Relaxed structures: Ibam SiS2(110) on P63/mmc MoTe2(0001)

4 cells of SiS2(110) on 11 of MoTe2(0001), with [1-1-1] along [1-100]; the film is strained by +1.0% and −2.5% in the plane and +0.2% along its normal. The learned potential PET-MAD placed the film on the substrate, for up to three pairs of terminations. DFT then relaxed up to 6 Å on each side of the interface, with the rest of the substrate held and the rest of the film rigid, and the same atoms of each slab alone.

The interface (44 Mo, 64 S, 32 Si and 88 Te atoms), relaxed in r2SCAN+rVV10:
228
Lattice="0 6.1415 0 -19.502 -3.0708 0 0 0 60.48" pbc="T T F"
Te -17.734 -2.047 7.48
Te -14.188 -2.047 7.48
Te -15.961 1.024 7.48
Te -12.415 1.024 7.48
Te -8.87 1.024 7.48
Te -5.324 1.024 7.48
Te -1.778 1.024 7.48
Te -10.642 4.094 7.48
Te -7.097 4.094 7.48
Te -3.551 4.094 7.48
Te -0.005 4.094 7.48
Mo -15.963 -1.023 9.269
Mo -12.417 -1.023 9.269
Mo -8.871 -1.023 9.269
Mo -17.736 2.048 9.269
Mo -14.19 2.048 9.269
Mo -10.644 2.048 9.269
Mo -7.099 2.048 9.269
Mo -3.553 2.048 9.269
Mo -0.007 2.048 9.269
Mo -5.326 5.119 9.269
Mo -1.78 5.119 9.269
Te -17.735 -2.047 11.063
Te -14.189 -2.047 11.063
Te -15.962 1.024 11.063
Te -12.416 1.024 11.063
Te -8.87 1.023 11.063
Te -5.325 1.024 11.063
Te -1.779 1.024 11.063
Te -10.643 4.094 11.063
Te -7.098 4.094 11.063
Te -3.552 4.094 11.063
Te -0.006 4.094 11.063
Te -15.956 -1.024 14.541
Te -12.41 -1.024 14.541
Te -8.865 -1.024 14.541
Te -17.729 2.047 14.541
Te -14.183 2.047 14.541
Te -10.637 2.047 14.541
Te -7.092 2.047 14.541
Te -3.546 2.047 14.541
Te 0 2.047 14.541
Te -5.319 5.118 14.541
Te -1.773 5.118 14.541
Mo -17.729 -2.047 16.336
Mo -14.183 -2.047 16.336
Mo -15.956 1.024 16.336
Mo -12.41 1.024 16.336
Mo -8.865 1.024 16.336
Mo -5.319 1.024 16.336
Mo -1.773 1.024 16.336
Mo -10.637 4.094 16.336
Mo -7.092 4.094 16.336
Mo -3.546 4.094 16.336
Mo 0 4.094 16.336
Te -15.956 -1.024 18.132
Te -12.41 -1.024 18.132
Te -8.865 -1.024 18.132
Te -17.729 2.047 18.132
Te -14.183 2.047 18.132
Te -10.637 2.047 18.132
Te -7.092 2.047 18.132
Te -3.546 2.047 18.132
Te 0 2.047 18.132
Te -5.319 5.118 18.132
Te -1.773 5.118 18.132
Te -17.729 -2.047 21.661
Te -14.183 -2.047 21.661
Te -15.956 1.024 21.661
Te -12.41 1.024 21.661
Te -8.865 1.024 21.661
Te -5.319 1.024 21.661
Te -1.773 1.024 21.661
Te -10.637 4.094 21.661
Te -7.092 4.094 21.661
Te -3.546 4.094 21.661
Te 0 4.094 21.661
Mo -15.956 -1.024 23.456
Mo -12.41 -1.024 23.456
Mo -8.865 -1.024 23.456
Mo -17.729 2.047 23.456
Mo -14.183 2.047 23.456
Mo -10.637 2.047 23.456
Mo -7.092 2.047 23.456
Mo -3.546 2.047 23.456
Mo 0 2.047 23.456
Mo -5.319 5.118 23.456
Mo -1.773 5.118 23.456
Te -17.729 -2.047 25.251
Te -14.183 -2.047 25.251
Te -15.956 1.024 25.251
Te -12.41 1.024 25.251
Te -8.865 1.024 25.251
Te -5.319 1.024 25.251
Te -1.773 1.024 25.251
Te -10.637 4.094 25.251
Te -7.092 4.094 25.251
Te -3.546 4.094 25.251
Te 0 4.094 25.251
Te -15.955 -1.032 28.72
Te -12.411 -1.027 28.706
Te -8.853 -1.013 28.707
Te -17.727 2.041 28.724
Te -10.627 2.044 28.708
Te 0 2.046 28.729
Te -14.184 2.05 28.706
Te -7.089 2.051 28.717
Te -3.534 2.052 28.73
Te -5.307 5.119 28.726
Te -1.772 5.116 28.733
Mo -17.727 -2.052 30.516
Mo -14.178 -2.053 30.512
Mo -15.94 1.017 30.507
Mo -12.415 1.026 30.491
Mo -8.858 1.024 30.516
Mo -5.316 1.033 30.508
Mo -1.767 1.017 30.525
Mo -10.623 4.101 30.489
Mo -7.096 4.1 30.506
Mo -3.54 4.093 30.532
Mo 0.001 4.094 30.523
Te -19.497 -1.018 32.31
Te -15.957 -1.032 32.302
Te -12.384 -1.021 32.276
Te -8.865 -1.025 32.308
Te -17.703 2.032 32.295
Te -14.171 2.046 32.308
Te -3.542 2.033 32.312
Te -10.655 2.056 32.276
Te -7.083 2.059 32.304
Te -5.335 5.134 32.293
Te -1.769 5.115 32.33
S -14.052 -0.654 35.424
S -9.062 1.516 35.406
S -18.968 -2.938 35.493
S -4.221 3.875 35.484
S -10.74 -1.398 36.467
S -5.784 0.887 36.542
S -15.643 2.527 36.495
S -0.945 3.263 36.594
Si -15.076 -1.629 37
Si -12.611 -0.523 36.975
Si -10.145 0.581 36.969
Si -7.689 1.704 37.007
Si -5.268 2.889 37.037
Si -17.519 3.37 37.029
Si -2.848 4.07 37.081
Si -0.441 5.269 37.079
S -12.026 1.473 37.404
S -7.179 3.72 37.447
S -16.963 -0.767 37.461
S -2.347 -0.057 37.531
S -13.642 -1.491 38.565
S -8.754 0.735 38.573
S -18.508 2.388 38.634
S -3.891 3.083 38.647
S -5.447 0.091 40.176
S -15.197 1.627 40.176
S -0.574 2.401 40.179
S -10.319 3.923 40.173
S -16.781 -1.319 41.328
S -11.906 0.985 41.328
S -7.03 3.288 41.328
S -2.155 5.591 41.328
Si -6.492 -0.849 41.77
Si -18.678 -0.469 41.764
Si -4.052 0.299 41.764
Si -16.243 0.687 41.77
Si -1.617 1.454 41.77
Si -13.803 1.834 41.764
Si -11.368 2.99 41.77
Si -8.927 4.138 41.764
S -8.388 0.001 42.206
S -18.139 1.536 42.206
S -3.513 2.304 42.206
S -13.264 3.839 42.206
S -5.103 -0.626 43.36
S -14.854 0.909 43.36
S -0.228 1.677 43.36
S -9.979 3.212 43.36
S -16.443 -1.967 44.995
S -11.568 0.336 44.995
S -6.692 2.639 44.995
S -1.816 4.942 44.995
S -8.282 -0.292 46.149
S -18.033 1.244 46.149
S -3.407 2.011 46.149
S -13.158 3.547 46.149
Si -15.054 -1.745 46.585
Si -12.62 -0.59 46.59
Si -10.179 0.558 46.585
Si -7.744 1.714 46.59
Si -5.303 2.861 46.585
Si -17.495 3.249 46.59
Si -2.869 4.017 46.59
Si -0.428 5.164 46.585
S -19.391 -2.043 47.027
S -14.515 0.26 47.027
S -9.64 2.563 47.027
S -4.764 4.866 47.027
S -11.231 -0.367 48.181
S -6.355 1.936 48.181
S -16.106 3.471 48.181
S -1.48 4.239 48.181
S -7.882 -1.104 49.814
S -17.633 0.431 49.814
S -3.006 1.199 49.814
S -12.757 2.734 49.814
S -19.225 -2.504 51.029
S -14.349 -0.201 51.029
S -9.474 2.102 51.029
S -4.598 4.405 51.029
Si -6.502 -0.871 51.408
Si -18.692 -0.482 51.411
Si -4.066 0.285 51.411
Si -16.253 0.665 51.408
Si -1.626 1.432 51.408
Si -13.817 1.821 51.411
Si -11.377 2.968 51.408
Si -8.941 4.124 51.411
S -10.84 -1.16 51.817
S -5.965 1.143 51.817
S -15.716 2.679 51.817
S -1.089 3.447 51.817
S -17.318 -0.235 53.01
S -2.691 0.533 53.01
S -12.442 2.068 53.01
S -7.567 4.371 53.01

The strained slab of Ibam SiS2(110) alone (64 S and 32 Si atoms), relaxed in r2SCAN+rVV10:
96
Lattice="0 6.1415 0 -19.502 -3.0708 0 0 0 30.72" pbc="T T F"
S -13.972 -0.84 6.528
S -9.097 1.464 6.528
S -18.848 2.998 6.528
S -4.221 3.766 6.529
S -10.701 -1.45 7.725
S -5.826 0.853 7.725
S -15.577 2.388 7.725
S -0.95 3.155 7.726
Si -15.039 -1.74 8.128
Si -12.601 -0.591 8.13
Si -10.164 0.564 8.128
Si -7.725 1.711 8.13
Si -5.288 2.866 8.129
Si -17.477 3.247 8.13
Si -2.849 4.014 8.131
Si -0.412 5.17 8.128
S -16.942 -0.873 8.51
S -2.314 -0.106 8.51
S -12.065 1.43 8.51
S -7.19 3.733 8.511
S -13.663 -1.499 9.727
S -8.788 0.804 9.727
S -18.538 2.339 9.727
S -3.912 3.107 9.728
S -5.439 0.077 11.361
S -15.19 1.612 11.361
S -0.564 2.38 11.361
S -10.315 3.915 11.362
S -16.775 -1.332 12.511
S -11.899 0.971 12.511
S -7.024 3.274 12.511
S -2.148 5.577 12.511
Si -18.671 -0.482 12.947
Si -4.045 0.285 12.947
Si -13.796 1.821 12.947
Si -8.92 4.124 12.947
Si -6.486 -0.863 12.952
Si -16.236 0.673 12.952
Si -1.61 1.441 12.952
Si -11.361 2.976 12.952
S -8.382 -0.013 13.389
S -18.132 1.522 13.389
S -3.506 2.29 13.389
S -13.257 3.825 13.389
S -5.097 -0.64 14.542
S -14.848 0.895 14.542
S -0.221 1.663 14.542
S -9.972 3.199 14.542
S -16.436 -1.981 16.177
S -11.561 0.322 16.177
S -6.685 2.625 16.177
S -1.81 4.928 16.177
S -8.275 -0.306 17.331
S -18.026 1.23 17.331
S -3.4 1.997 17.331
S -13.151 3.533 17.331
Si -15.048 -1.759 17.767
Si -12.613 -0.603 17.773
Si -10.172 0.544 17.767
Si -7.737 1.7 17.773
Si -5.297 2.847 17.767
Si -17.488 3.235 17.773
Si -2.862 4.003 17.773
Si -0.421 5.151 17.767
S -19.384 -2.057 18.209
S -14.509 0.246 18.209
S -9.633 2.549 18.209
S -4.758 4.852 18.209
S -11.224 -0.381 19.363
S -6.348 1.922 19.363
S -16.099 3.458 19.363
S -1.473 4.225 19.363
S -7.875 -1.118 20.997
S -17.626 0.417 20.997
S -2.999 1.185 20.997
S -12.75 2.72 20.997
S -19.218 -2.518 22.211
S -14.343 -0.215 22.211
S -9.467 2.088 22.211
S -4.592 4.392 22.211
Si -6.495 -0.885 22.59
Si -18.686 -0.496 22.593
Si -4.059 0.272 22.593
Si -16.246 0.651 22.59
Si -1.619 1.418 22.59
Si -13.81 1.807 22.593
Si -11.37 2.954 22.59
Si -8.934 4.11 22.593
S -10.834 -1.173 23
S -5.958 1.13 23
S -15.709 2.665 23
S -1.083 3.433 23
S -17.311 -0.249 24.192
S -2.684 0.519 24.192
S -12.435 2.054 24.192
S -7.56 4.357 24.192
